Relaxed structures: P63/mmc MnAs(10-10) on Im-3m W(110)

2 cells of MnAs(10-10) on 6 of W(110), with [0001] along [1-1-1]; the film is strained by +3.5% and −3.8% in the plane and +0.1% along its normal. The learned potential PET-MAD placed the film on the substrate, for up to three pairs of terminations. DFT then relaxed up to 6 Å on each side of the interface, with the rest of the substrate held and the rest of the film rigid, and the same atoms of each slab alone.

The strained slab of P63/mmc MnAs(10-10) alone (16 As and 16 Mn atoms), relaxed in r2SCAN+rVV10:
32
Lattice="-5.4713 0 0 0 -7.7376 0 0 0 25.6" pbc="T T F"
As -4.564 -4.516 6.96
As -4.564 -0.647 6.96
Mn -3.244 -6.45 8.023
Mn -0.413 -6.45 8.021
Mn -3.244 -2.581 8.023
Mn -0.413 -2.581 8.021
As -1.828 -4.516 8.953
As -1.828 -0.647 8.953
As -4.565 -6.45 10.216
As -4.565 -2.581 10.216
Mn -3.187 -4.516 11.186
Mn -0.471 -4.516 11.187
Mn -3.187 -0.647 11.186
Mn -0.471 -0.647 11.187
As -1.829 -6.45 12.26
As -1.829 -2.581 12.26
As -4.564 -4.516 13.34
As -4.564 -0.647 13.34
Mn -3.197 -6.45 14.42
Mn -0.461 -6.45 14.42
Mn -3.197 -2.581 14.42
Mn -0.461 -2.581 14.42
As -1.829 -4.516 15.5
As -1.829 -0.647 15.5
As -4.564 -6.45 16.579
As -4.564 -2.581 16.579
Mn -3.197 -4.516 17.659
Mn -0.461 -4.516 17.659
Mn -3.197 -0.647 17.659
Mn -0.461 -0.647 17.659
As -1.829 -6.45 18.739
As -1.829 -2.581 18.739
